Relaxed surfaces of Li3Mn3Sn2 (Cmmm)

Miller indices refer to the conventional cell with roughly a = 9.2 Å, b = 9.4 Å, c = 6.3 Å. A slab's termination, or an adsorbate's site, needn't be the most stable one. Unless it was free, the lattice is the bulk crystal's, which may come from another functional.

A (110) slab (24 Li, 24 Mn and 16 Sn atoms), relaxed in r2SCAN with the first 32 atoms held:
64
Lattice="6.5716 0 0 0 12.6547 0 0 0 25.8631" pbc="T T F"
Mn 0.055 1.526 10.425
Mn 3.34 1.715 10.425
Mn 3.34 4.612 10.425
Mn 0.055 4.801 10.425
Mn 0.055 7.854 10.425
Mn 3.34 8.043 10.425
Mn 3.34 10.939 10.425
Mn 0.055 11.128 10.425
Sn 1.791 0 12.001
Li 4.948 0 12.006
Sn 1.791 6.327 12.001
Li 4.948 6.327 12.006
Sn 5.05 3.164 12.106
Sn 5.05 9.491 12.106
Li 1.642 3.164 12.152
Li 1.642 9.491 12.152
Li 0.109 1.485 13.711
Mn 3.395 1.526 13.711
Li 0.109 4.843 13.711
Mn 3.395 4.801 13.711
Li 0.109 7.812 13.711
Mn 3.395 7.854 13.711
Mn 3.395 11.128 13.711
Li 0.109 11.17 13.711
Sn 1.74 3.164 15.315
Li 5.148 3.164 15.269
Sn 1.74 9.491 15.315
Li 5.148 9.491 15.269
Li 1.842 0 15.415
Sn 4.999 0 15.421
Li 1.842 6.327 15.415
Sn 4.999 6.327 15.421
Li 0.021 1.559 6.933
Li 0.021 4.768 6.933
Li 0.021 7.887 6.933
Li 0.021 11.095 6.933
Mn 3.375 1.697 7.026
Mn 3.375 4.631 7.026
Mn 3.375 8.024 7.026
Mn 3.375 10.958 7.026
Li 1.757 0 8.713
Sn 1.597 3.164 8.744
Li 5.089 3.164 8.739
Li 1.757 6.327 8.713
Sn 1.597 9.491 8.744
Li 5.089 9.491 8.739
Sn 4.927 0 8.776
Sn 4.927 6.327 8.776
Mn 0.138 1.607 17.072
Mn 3.412 1.649 17.057
Mn 0.138 4.72 17.072
Mn 3.412 4.679 17.057
Mn 0.138 7.935 17.072
Mn 3.412 7.976 17.057
Mn 0.138 11.047 17.072
Mn 3.412 11.006 17.057
Sn 1.786 0 18.598
Sn 1.786 6.327 18.598
Sn 5.069 3.164 18.675
Sn 5.069 9.491 18.675
Li 5.037 0 19.022
Li 5.037 6.327 19.022
Li 1.769 3.164 19.122
Li 1.769 9.491 19.122

A (100) slab (36 Li, 36 Mn and 24 Sn atoms), relaxed in r2SCAN with the first 32 atoms held:
96
Lattice="9.3707 0 0 0 12.6547 0 0 0 25.9184" pbc="T T F"
Li 4.685 3.164 11.748
Li 4.685 9.491 11.748
Sn 0 0 11.772
Sn 0 6.327 11.772
Mn 2.343 1.526 11.866
Mn 7.028 1.526 11.866
Mn 2.343 4.801 11.866
Mn 7.028 4.801 11.866
Mn 2.343 7.854 11.866
Mn 7.028 7.854 11.866
Mn 2.343 11.128 11.866
Mn 7.028 11.128 11.866
Sn 4.685 0 11.961
Li 0 3.164 11.985
Sn 4.685 6.327 11.961
Li 0 9.491 11.985
Li 2.431 0 14.17
Li 6.94 0 14.17
Li 0 1.485 14.17
Mn 4.685 1.715 14.17
Sn 2.288 3.164 14.17
Sn 7.083 3.164 14.17
Mn 4.685 4.612 14.17
Li 0 4.843 14.17
Li 2.431 6.327 14.17
Li 6.94 6.327 14.17
Li 0 7.812 14.17
Mn 4.685 8.043 14.17
Sn 2.288 9.491 14.17
Sn 7.083 9.491 14.17
Mn 4.685 10.939 14.17
Li 0 11.17 14.17
Li 0 3.164 6.874
Li 4.685 3.164 6.915
Li 0 9.491 6.874
Li 4.685 9.491 6.915
Sn 4.685 0 6.963
Sn 4.685 6.327 6.963
Sn 0 0 7.078
Sn 0 6.327 7.078
Mn 2.357 1.39 7.416
Mn 7.014 1.39 7.416
Mn 2.357 4.937 7.416
Mn 7.014 4.937 7.416
Mn 2.357 7.718 7.416
Mn 7.014 7.718 7.416
Mn 2.357 11.264 7.416
Mn 7.014 11.264 7.416
Mn 0 1.639 9.424
Mn 0 4.689 9.424
Mn 0 7.966 9.424
Mn 0 11.016 9.424
Li 4.685 1.497 9.456
Li 4.685 4.831 9.456
Li 4.685 7.824 9.456
Li 4.685 11.158 9.456
Sn 2.372 3.164 9.577
Sn 6.999 3.164 9.577
Sn 2.372 9.491 9.577
Sn 6.999 9.491 9.577
Li 2.272 0 9.684
Li 7.098 0 9.684
Li 2.272 6.327 9.684
Li 7.098 6.327 9.684
Li 0 3.164 16.179
Li 0 9.491 16.179
Sn 0 0 16.43
Sn 0 6.327 16.43
Sn 4.685 0 16.464
Sn 4.685 6.327 16.464
Mn 2.332 1.598 16.589
Mn 7.039 1.598 16.589
Li 4.685 3.164 16.587
Mn 2.332 4.729 16.589
Mn 7.039 4.729 16.589
Mn 2.332 7.925 16.589
Mn 7.039 7.925 16.589
Li 4.685 9.491 16.587
Mn 2.332 11.057 16.589
Mn 7.039 11.057 16.589
Mn 0 1.797 18.494
Mn 0 4.53 18.494
Mn 0 8.125 18.494
Mn 0 10.857 18.494
Li 4.685 1.688 18.832
Li 4.685 4.639 18.832
Li 4.685 8.015 18.832
Li 4.685 10.967 18.832
Sn 2.344 3.164 18.939
Sn 7.026 3.164 18.939
Sn 2.344 9.491 18.939
Sn 7.026 9.491 18.939
Li 1.998 0 19.158
Li 7.373 0 19.158
Li 1.998 6.327 19.158
Li 7.373 6.327 19.158

A (010) slab (36 Li, 36 Mn and 24 Sn atoms), relaxed in r2SCAN with the first 32 atoms held:
96
Lattice="9.216 0 0 0 12.6547 0 0 0 26.0814" pbc="T T F"
Sn 2.21 0 11.825
Sn 7.006 0 11.825
Li 4.608 1.485 11.825
Mn 0 1.715 11.825
Li 2.422 3.164 11.825
Li 6.794 3.164 11.825
Mn 0 4.612 11.825
Li 4.608 4.843 11.825
Sn 2.21 6.327 11.825
Sn 7.006 6.327 11.825
Li 4.608 7.812 11.825
Mn 0 8.043 11.825
Li 2.422 9.491 11.825
Li 6.794 9.491 11.825
Mn 0 10.939 11.825
Li 4.608 11.17 11.825
Li 0 0 14.08
Sn 4.608 3.164 14.113
Li 0 6.327 14.08
Sn 4.608 9.491 14.113
Mn 2.304 1.526 14.168
Mn 6.912 1.526 14.168
Sn 0 3.164 14.223
Mn 2.304 4.801 14.168
Mn 6.912 4.801 14.168
Mn 2.304 7.854 14.168
Mn 6.912 7.854 14.168
Sn 0 9.491 14.223
Mn 2.304 11.128 14.168
Mn 6.912 11.128 14.168
Li 4.608 0 14.256
Li 4.608 6.327 14.256
Sn 2.371 0 7.104
Sn 6.845 0 7.104
Li 0 1.37 7.094
Li 2.324 3.164 7.059
Li 6.892 3.164 7.059
Li 0 4.957 7.094
Sn 2.371 6.327 7.104
Sn 6.845 6.327 7.104
Li 0 7.697 7.094
Li 2.324 9.491 7.059
Li 6.892 9.491 7.059
Li 0 11.285 7.094
Mn 4.608 1.597 7.267
Mn 4.608 4.73 7.267
Mn 4.608 7.924 7.267
Mn 4.608 11.058 7.267
Sn 0 3.164 9.333
Sn 0 9.491 9.333
Li 0 0 9.545
Li 4.608 0 9.53
Mn 2.304 1.547 9.477
Mn 6.912 1.547 9.477
Mn 2.304 4.78 9.477
Mn 6.912 4.78 9.477
Li 0 6.327 9.545
Li 4.608 6.327 9.53
Mn 2.304 7.875 9.477
Mn 6.912 7.875 9.477
Mn 2.304 11.107 9.477
Mn 6.912 11.107 9.477
Sn 4.608 3.164 9.601
Sn 4.608 9.491 9.601
Li 2.189 3.164 16.397
Li 7.027 3.164 16.397
Li 2.189 9.491 16.397
Li 7.027 9.491 16.397
Sn 2.388 0 16.469
Sn 6.828 0 16.469
Sn 2.388 6.327 16.469
Sn 6.828 6.327 16.469
Li 0 1.494 16.67
Mn 4.608 1.69 16.654
Mn 4.608 4.637 16.654
Li 0 4.833 16.67
Li 0 7.822 16.67
Mn 4.608 8.018 16.654
Mn 4.608 10.964 16.654
Li 0 11.16 16.67
Mn 2.311 1.662 18.729
Mn 6.905 1.662 18.729
Mn 2.311 4.666 18.729
Mn 6.905 4.666 18.729
Mn 2.311 7.989 18.729
Mn 6.905 7.989 18.729
Mn 2.311 10.993 18.729
Mn 6.905 10.993 18.729
Sn 0 3.164 19.031
Sn 0 9.491 19.031
Sn 4.608 3.164 19.122
Sn 4.608 9.491 19.122
Li 4.608 0 19.411
Li 4.608 6.327 19.411
Li 0 0 19.599
Li 0 6.327 19.599

A (111) slab (36 Li, 36 Mn and 24 Sn atoms), relaxed in r2SCAN:
96
Lattice="6.5716 0 0 -0.2187 18.2438 0 0 0 25.7913" pbc="T T F"
Li 4.944 0.895 6.93
Li 4.771 5.553 6.855
Li 4.835 10.017 6.93
Li 4.662 14.675 6.855
Sn 1.652 0.883 7.055
Li 0.167 3.239 7.088
Sn 1.707 5.547 7.081
Sn 1.542 10.005 7.055
Li 0.058 12.361 7.088
Sn 1.597 14.669 7.081
Mn -0.038 7.756 7.192
Mn -0.148 16.878 7.192
Mn 3.093 3.192 7.328
Mn 2.984 12.314 7.328
Mn 3.17 7.796 7.476
Mn 3.061 16.918 7.476
Mn 3.334 0.863 9.307
Li -0.019 5.434 9.332
Mn 3.224 9.985 9.307
Li -0.129 14.556 9.332
Mn 0.097 0.925 9.449
Sn 4.95 3.158 9.397
Mn 3.297 5.45 9.441
Mn -0.012 10.047 9.449
Sn 4.841 12.28 9.397
Mn 3.187 14.571 9.441
Li 1.627 3.198 9.559
Li 1.501 7.695 9.625
Sn 4.95 7.75 9.598
Li 1.518 12.32 9.559
Li 1.392 16.817 9.625
Sn 4.84 16.872 9.598
Sn 1.8 0.906 11.689
Li 4.938 0.851 11.653
Mn 0.005 3.077 11.711
Sn 1.628 5.405 11.743
Li 5.048 5.484 11.722
Sn 1.691 10.028 11.689
Li 4.829 9.973 11.653
Mn -0.104 12.199 11.711
Sn 1.519 14.527 11.743
Li 4.939 14.606 11.722
Mn 3.389 3.215 11.776
Mn 3.27 7.703 11.832
Mn 3.28 12.337 11.776
Mn 3.161 16.825 11.832
Li 0.02 7.744 11.877
Li -0.09 16.866 11.877
Li 0.09 0.69 13.914
Li -0.02 9.812 13.914
Mn 3.411 0.731 13.959
Sn 5.053 3.028 14.049
Mn 3.292 5.219 14.015
Mn 3.301 9.853 13.959
Sn 4.943 12.15 14.049
Mn 3.183 14.341 14.015
Li 1.633 2.95 14.07
Mn 0.104 5.357 14.08
Sn 4.881 7.527 14.103
Li 1.743 7.583 14.138
Li 1.524 12.072 14.07
Mn -0.005 14.479 14.08
Sn 4.772 16.649 14.103
Li 1.634 16.705 14.138
Sn 1.731 0.683 16.194
Li 5.18 0.739 16.167
Li 5.054 5.236 16.233
Sn 1.622 9.805 16.194
Li 5.071 9.861 16.167
Li 4.944 14.358 16.233
Mn 3.384 2.984 16.35
Mn 0.012 7.508 16.342
Mn 3.275 12.106 16.35
Mn -0.097 16.63 16.342
Sn 1.731 5.276 16.394
Sn 1.622 14.398 16.394
Li 0.129 3 16.46
Mn 3.347 7.571 16.484
Li 0.019 12.122 16.46
Mn 3.238 16.693 16.484
Mn 3.51 0.638 18.316
Mn 3.401 9.759 18.316
Mn 3.588 5.242 18.464
Mn 3.479 14.364 18.464
Mn 0.148 0.678 18.599
Mn 0.038 9.8 18.599
Sn 4.974 2.886 18.711
Li -0.058 5.195 18.703
Sn 5.029 7.551 18.737
Sn 4.865 12.008 18.711
Li -0.167 14.317 18.703
Sn 4.92 16.673 18.737
Li 1.91 2.88 18.936
Li 1.736 7.539 18.861
Li 1.801 12.002 18.936
Li 1.627 16.661 18.861

A (201) slab (36 Li, 36 Mn and 24 Sn atoms), relaxed in r2SCAN with the first 40 atoms held:
96
Lattice="9.3707 0 0 0 15.6549 0 0 0 25.646" pbc="T T F"
Li 0 6.385 10.865
Li 4.685 14.213 10.865
Li 2.255 2.402 10.961
Li 7.116 2.402 10.961
Li 2.431 10.229 10.961
Li 6.94 10.229 10.961
Li 4.685 6.246 11.056
Li 0 14.073 11.056
Li 4.685 3.602 11.835
Li 0 11.43 11.835
Mn 2.343 7.639 11.925
Mn 7.028 7.639 11.925
Mn 2.343 15.467 11.925
Mn 7.028 15.467 11.925
Mn 0 3.789 11.97
Mn 4.685 11.616 11.97
Sn 0 1.101 12.747
Sn 4.685 8.929 12.747
Sn 2.397 4.959 12.823
Sn 6.973 4.959 12.823
Sn 2.288 12.787 12.823
Sn 7.083 12.787 12.823
Sn 4.685 0.99 12.899
Sn 0 8.818 12.899
Mn 2.343 2.279 13.721
Mn 7.028 2.279 13.721
Mn 0 6.13 13.676
Mn 2.343 10.107 13.721
Mn 7.028 10.107 13.721
Mn 4.685 13.958 13.676
Li 4.685 6.317 13.811
Li 0 14.144 13.811
Li 4.685 3.673 14.59
Li 0 11.5 14.59
Li 2.255 7.517 14.685
Li 7.116 7.517 14.685
Li 2.431 15.344 14.685
Li 6.94 15.344 14.685
Li 0 3.533 14.781
Li 4.685 11.361 14.781
Li 2.804 5.313 7.127
Li 6.567 5.313 7.127
Li 1.881 13.14 7.127
Li 7.489 13.14 7.127
Li 0 0.866 7.175
Li 4.685 8.693 7.175
Li 0 6.447 8.115
Li 4.685 14.275 8.115
Mn 2.33 2.489 8.398
Mn 7.041 2.489 8.398
Mn 2.355 10.317 8.398
Mn 7.015 10.317 8.398
Mn 4.685 6.447 8.639
Mn 0 14.274 8.639
Sn 4.685 3.781 8.711
Sn 0 11.608 8.711
Sn 0 3.79 8.96
Sn 2.323 7.648 9.049
Sn 7.048 7.648 9.049
Sn 4.685 11.617 8.96
Sn 2.362 15.475 9.049
Sn 7.008 15.475 9.049
Mn 0 1.102 9.885
Li 4.685 1.207 9.858
Mn 2.374 4.959 9.903
Mn 6.997 4.959 9.903
Mn 4.685 8.929 9.885
Li 0 9.035 9.858
Mn 2.311 12.787 9.903
Mn 7.059 12.787 9.903
Mn 4.685 1.056 15.677
Mn 2.348 4.879 15.748
Mn 7.022 4.879 15.748
Mn 0 8.883 15.677
Mn 2.337 12.706 15.748
Mn 7.034 12.706 15.748
Li 0 0.947 15.785
Li 4.685 8.774 15.785
Sn 0 6.203 16.533
Sn 4.685 14.031 16.533
Sn 2.348 2.236 16.641
Sn 7.023 2.236 16.641
Sn 2.337 10.063 16.641
Sn 7.033 10.063 16.641
Sn 4.685 6.16 16.659
Sn 0 13.987 16.659
Mn 4.685 3.555 17.194
Mn 0 11.383 17.194
Mn 2.371 7.384 17.28
Mn 6.999 7.384 17.28
Mn 2.314 15.211 17.28
Mn 7.057 15.211 17.28
Li 0 3.582 17.628
Li 4.685 11.41 17.628
Li 4.685 0.918 18.321
Li 0 8.745 18.321

A (021) slab (36 Li, 36 Mn and 24 Sn atoms), relaxed in r2SCAN with the first 40 atoms held:
96
Lattice="9.216 0 0 0 15.7464 0 0 0 25.5761" pbc="T T F"
Li 4.608 3.743 10.835
Li 0 11.617 10.835
Li 2.186 7.627 10.905
Li 7.03 7.627 10.905
Li 2.422 15.501 10.905
Li 6.794 15.501 10.905
Li 0 3.638 10.976
Li 4.608 11.512 10.976
Mn 0 0.918 11.767
Mn 2.304 4.917 11.814
Mn 6.912 4.917 11.814
Mn 4.608 8.791 11.767
Mn 2.304 12.791 11.814
Mn 6.912 12.791 11.814
Li 4.608 1.104 11.905
Li 0 8.977 11.905
Sn 0 6.266 12.744
Sn 4.608 14.139 12.744
Sn 2.21 2.297 12.788
Sn 7.006 2.297 12.788
Sn 4.608 6.201 12.832
Sn 2.398 10.17 12.788
Sn 6.818 10.17 12.788
Sn 0 14.074 12.832
Li 4.608 3.49 13.672
Li 0 11.363 13.672
Mn 0 3.675 13.809
Mn 2.304 7.549 13.763
Mn 6.912 7.549 13.763
Mn 4.608 11.549 13.809
Mn 2.304 15.423 13.763
Mn 6.912 15.423 13.763
Li 0 0.955 14.6
Li 4.608 8.828 14.6
Li 4.608 0.85 14.742
Li 2.422 4.839 14.671
Li 6.794 4.839 14.671
Li 0 8.723 14.742
Li 2.186 12.712 14.671
Li 7.03 12.712 14.671
Li 2.487 2.451 7.218
Li 4.658 6.329 7.202
Li 7.095 10.324 7.218
Li 0.05 14.202 7.202
Li 9.121 3.873 8.017
Li 4.513 11.746 8.017
Mn 4.808 3.675 8.113
Mn 0.2 11.548 8.113
Mn 6.984 7.679 8.245
Mn 2.376 15.553 8.245
Mn 2.328 7.72 8.343
Mn 6.936 15.593 8.343
Sn 2.44 5.006 8.784
Sn 7.048 12.879 8.784
Sn 0.075 1.166 8.855
Sn 4.683 9.039 8.855
Sn 4.608 1.118 9.006
Sn 6.888 5.101 9.036
Sn 0 8.991 9.006
Sn 2.28 12.974 9.036
Li 0.078 6.285 9.765
Li 4.686 14.159 9.765
Mn 6.948 2.4 9.891
Mn 2.34 10.273 9.891
Mn 2.3 2.458 10.002
Mn 4.59 6.426 9.99
Mn 6.908 10.331 10.002
Mn 9.198 14.299 9.99
Mn 6.916 2.136 15.574
Mn 0.018 6.04 15.586
Mn 2.308 10.009 15.574
Mn 4.626 13.914 15.586
Mn 2.268 2.194 15.685
Mn 6.876 10.067 15.685
Li 4.53 6.181 15.811
Li 9.138 14.055 15.811
Sn 6.936 7.366 16.541
Sn 2.328 15.239 16.541
Sn 4.608 3.476 16.57
Sn 0 11.349 16.57
Sn 9.141 3.427 16.722
Sn 4.533 11.301 16.722
Sn 2.168 7.461 16.792
Sn 6.776 15.334 16.792
Mn 2.28 4.747 17.233
Mn 6.888 12.62 17.233
Mn 6.84 4.787 17.332
Mn 2.232 12.661 17.332
Mn 4.408 0.919 17.463
Mn 9.016 8.792 17.463
Li 0.095 0.721 17.56
Li 4.703 8.594 17.56
Li 6.729 2.142 18.358
Li 9.166 6.138 18.374
Li 2.121 10.016 18.358
Li 4.558 14.011 18.374

A (310) slab (48 Li, 48 Mn and 32 Sn atoms), relaxed in r2SCAN with the first 48 atoms held:
128
Lattice="12.6547 0 0 0 14.792 0 0 0 26.7034" pbc="T T F"
Li 3.164 0.681 11.423
Li 9.491 0.681 11.423
Li 0 8.197 11.508
Li 6.327 8.197 11.508
Sn 0 0.747 11.625
Sn 6.327 0.747 11.625
Sn 3.164 8.062 11.553
Sn 9.491 8.062 11.553
Li 1.485 5.888 12.266
Li 4.843 5.888 12.266
Li 7.812 5.888 12.266
Li 11.17 5.888 12.266
Mn 1.526 13.284 12.266
Mn 4.801 13.284 12.266
Mn 7.854 13.284 12.266
Mn 11.128 13.284 12.266
Sn 0 11.028 12.906
Sn 6.327 11.028 12.906
Li 0 3.578 13.023
Li 6.327 3.578 13.023
Sn 3.164 3.714 12.978
Sn 9.491 3.714 12.978
Li 3.164 11.094 13.108
Li 9.491 11.094 13.108
Mn 1.715 1.435 13.725
Mn 4.612 1.435 13.725
Mn 8.043 1.435 13.725
Mn 10.939 1.435 13.725
Mn 1.526 8.832 13.725
Mn 4.801 8.832 13.725
Mn 7.854 8.832 13.725
Mn 11.128 8.832 13.725
Li 3.164 6.569 14.342
Li 9.491 6.569 14.342
Li 0 14.085 14.428
Li 6.327 14.085 14.428
Sn 0 6.635 14.545
Sn 6.327 6.635 14.545
Sn 3.164 13.949 14.472
Sn 9.491 13.949 14.472
Mn 1.526 4.379 15.185
Mn 4.801 4.379 15.185
Mn 7.854 4.379 15.185
Mn 11.128 4.379 15.185
Li 1.485 11.775 15.185
Li 4.843 11.775 15.185
Li 7.812 11.775 15.185
Li 11.17 11.775 15.185
Li 0 7.351 6.824
Li 6.327 7.351 6.824
Sn 3.164 6.915 6.974
Sn 9.491 6.915 6.974
Mn 1.81 4.766 7.994
Mn 4.518 4.766 7.994
Mn 8.137 4.766 7.994
Mn 10.845 4.766 7.994
Li 3.164 9.786 8.12
Li 9.491 9.786 8.12
Li 0 2.503 8.411
Li 6.327 2.503 8.411
Sn 3.164 2.36 8.463
Sn 9.491 2.36 8.463
Sn 0 9.594 8.679
Sn 6.327 9.594 8.679
Li 1.708 0.065 9.293
Li 4.619 0.065 9.293
Li 8.036 0.065 9.293
Li 10.946 0.065 9.293
Mn 1.628 7.444 9.263
Mn 4.699 7.444 9.263
Mn 7.956 7.444 9.263
Mn 11.026 7.444 9.263
Li 0 12.279 9.788
Li 6.327 12.279 9.788
Sn 0 5.147 10.037
Sn 6.327 5.147 10.037
Sn 3.164 12.585 10.085
Sn 9.491 12.585 10.085
Li 3.164 5.286 10.302
Li 9.491 5.286 10.302
Mn 1.611 2.926 10.746
Mn 4.716 2.926 10.746
Mn 7.939 2.926 10.746
Mn 11.043 2.926 10.746
Mn 1.693 10.305 10.756
Mn 4.634 10.305 10.756
Mn 8.021 10.305 10.756
Mn 10.961 10.305 10.756
Sn 0 2.105 15.893
Sn 6.327 2.105 15.893
Li 0 9.424 15.872
Li 6.327 9.424 15.872
Sn 3.164 9.489 15.914
Sn 9.491 9.489 15.914
Li 3.164 2.242 15.994
Li 9.491 2.242 15.994
Mn 1.639 7.264 16.76
Mn 4.689 7.264 16.76
Mn 7.966 7.264 16.76
Mn 11.016 7.264 16.76
Mn 1.701 14.788 16.778
Mn 4.626 14.788 16.778
Mn 8.028 14.788 16.778
Mn 10.954 14.788 16.778
Li 0 4.908 17.257
Li 6.327 4.908 17.257
Sn 3.164 4.931 17.406
Sn 9.491 4.931 17.406
Sn 0 12.662 17.543
Sn 6.327 12.662 17.543
Mn 1.442 10.328 17.974
Mn 4.885 10.328 17.974
Mn 7.769 10.328 17.974
Mn 11.213 10.328 17.974
Li 3.164 12.719 18.137
Li 9.491 12.719 18.137
Li 1.559 2.708 18.296
Li 4.768 2.708 18.296
Li 7.886 2.708 18.296
Li 11.096 2.708 18.296
Sn 0 8.14 18.966
Sn 6.327 8.14 18.966
Li 3.164 8.254 19.119
Li 9.491 8.254 19.119
Mn 1.379 5.77 19.339
Mn 4.948 5.77 19.339
Mn 7.707 5.77 19.339
Mn 11.275 5.77 19.339

A (130) slab (48 Li, 48 Mn and 32 Sn atoms), relaxed in r2SCAN with the first 48 atoms held:
128
Lattice="12.6547 0 0 0 14.5964 0 0 0 26.8906" pbc="T T F"
Sn 0 0.589 11.585
Sn 6.327 0.589 11.585
Sn 3.164 7.994 11.563
Sn 9.491 7.994 11.563
Li 3.164 0.79 11.653
Li 9.491 0.79 11.653
Li 0 7.948 11.699
Li 6.327 7.948 11.699
Li 1.485 2.86 12.355
Li 4.843 2.86 12.355
Li 7.812 2.86 12.355
Li 11.17 2.86 12.355
Mn 1.526 10.158 12.355
Mn 4.801 10.158 12.355
Mn 7.854 10.158 12.355
Mn 11.128 10.158 12.355
Li 0 12.369 13.011
Li 6.327 12.369 13.011
Li 3.164 4.93 13.057
Li 9.491 4.93 13.057
Sn 0 5.132 13.125
Sn 6.327 5.132 13.125
Sn 3.164 12.323 13.146
Sn 9.491 12.323 13.146
Mn 1.715 7.224 13.834
Mn 4.612 7.224 13.834
Mn 8.043 7.224 13.834
Mn 10.939 7.224 13.834
Mn 1.526 14.523 13.834
Mn 4.801 14.523 13.834
Mn 7.854 14.523 13.834
Mn 11.128 14.523 13.834
Sn 3.164 2.126 14.522
Sn 9.491 2.126 14.522
Sn 0 9.317 14.543
Sn 6.327 9.317 14.543
Li 3.164 9.519 14.612
Li 9.491 9.519 14.612
Li 0 2.08 14.657
Li 6.327 2.08 14.657
Mn 1.526 4.29 15.313
Mn 4.801 4.29 15.313
Mn 7.854 4.29 15.313
Mn 11.128 4.29 15.313
Li 1.485 11.589 15.313
Li 4.843 11.589 15.313
Li 7.812 11.589 15.313
Li 11.17 11.589 15.313
Li 3.164 1.367 6.84
Li 9.491 1.367 6.84
Sn 0 1.878 7.117
Sn 6.327 1.878 7.117
Mn 1.515 3.954 7.993
Mn 4.812 3.954 7.993
Mn 7.842 3.954 7.993
Mn 11.14 3.954 7.993
Li 0 13.561 8.304
Li 6.327 13.561 8.304
Sn 0 6.247 8.531
Sn 6.327 6.247 8.531
Li 3.164 6.261 8.526
Li 9.491 6.261 8.526
Sn 3.164 13.686 8.625
Sn 9.491 13.686 8.625
Mn 1.62 1.278 9.331
Mn 4.708 1.278 9.331
Mn 7.947 1.278 9.331
Mn 11.035 1.278 9.331
Li 1.383 8.591 9.363
Li 4.945 8.591 9.363
Li 7.71 8.591 9.363
Li 11.272 8.591 9.363
Li 3.164 11.026 9.856
Li 9.491 11.026 9.856
Li 0 3.455 10.201
Sn 3.164 3.545 10.221
Li 6.327 3.455 10.201
Sn 9.491 3.545 10.221
Sn 0 10.905 10.153
Sn 6.327 10.905 10.153
Mn 1.547 5.764 10.848
Mn 4.781 5.764 10.848
Mn 7.874 5.764 10.848
Mn 11.108 5.764 10.848
Mn 1.647 13.094 10.85
Mn 4.68 13.094 10.85
Mn 7.974 13.094 10.85
Mn 11.008 13.094 10.85
Li 3.164 13.709 15.896
Li 9.491 13.709 15.896
Sn 3.164 6.45 16.124
Sn 9.491 6.45 16.124
Li 0 6.502 16.081
Li 6.327 6.502 16.081
Sn 0 13.901 16.071
Sn 6.327 13.901 16.071
Mn 1.685 1.398 16.873
Mn 4.643 1.398 16.873
Mn 8.012 1.398 16.873
Mn 10.97 1.398 16.873
Mn 1.567 8.674 16.86
Mn 4.76 8.674 16.86
Mn 7.894 8.674 16.86
Mn 11.088 8.674 16.86
Li 3.164 3.748 17.423
Li 9.491 3.748 17.423
Sn 0 3.577 17.547
Sn 6.327 3.577 17.547
Sn 3.164 10.849 17.629
Sn 9.491 10.849 17.629
Mn 1.711 13.159 18.162
Mn 4.616 13.159 18.162
Mn 8.039 13.159 18.162
Mn 10.944 13.159 18.162
Li 0 10.762 18.257
Li 6.327 10.762 18.257
Li 1.574 5.883 18.474
Li 4.753 5.883 18.474
Li 7.901 5.883 18.474
Li 11.081 5.883 18.474
Sn 3.164 0.689 19.224
Sn 9.491 0.689 19.224
Li 0 0.672 19.343
Li 6.327 0.672 19.343
Mn 1.8 3.111 19.692
Mn 4.528 3.111 19.692
Mn 8.127 3.111 19.692
Mn 10.855 3.111 19.692
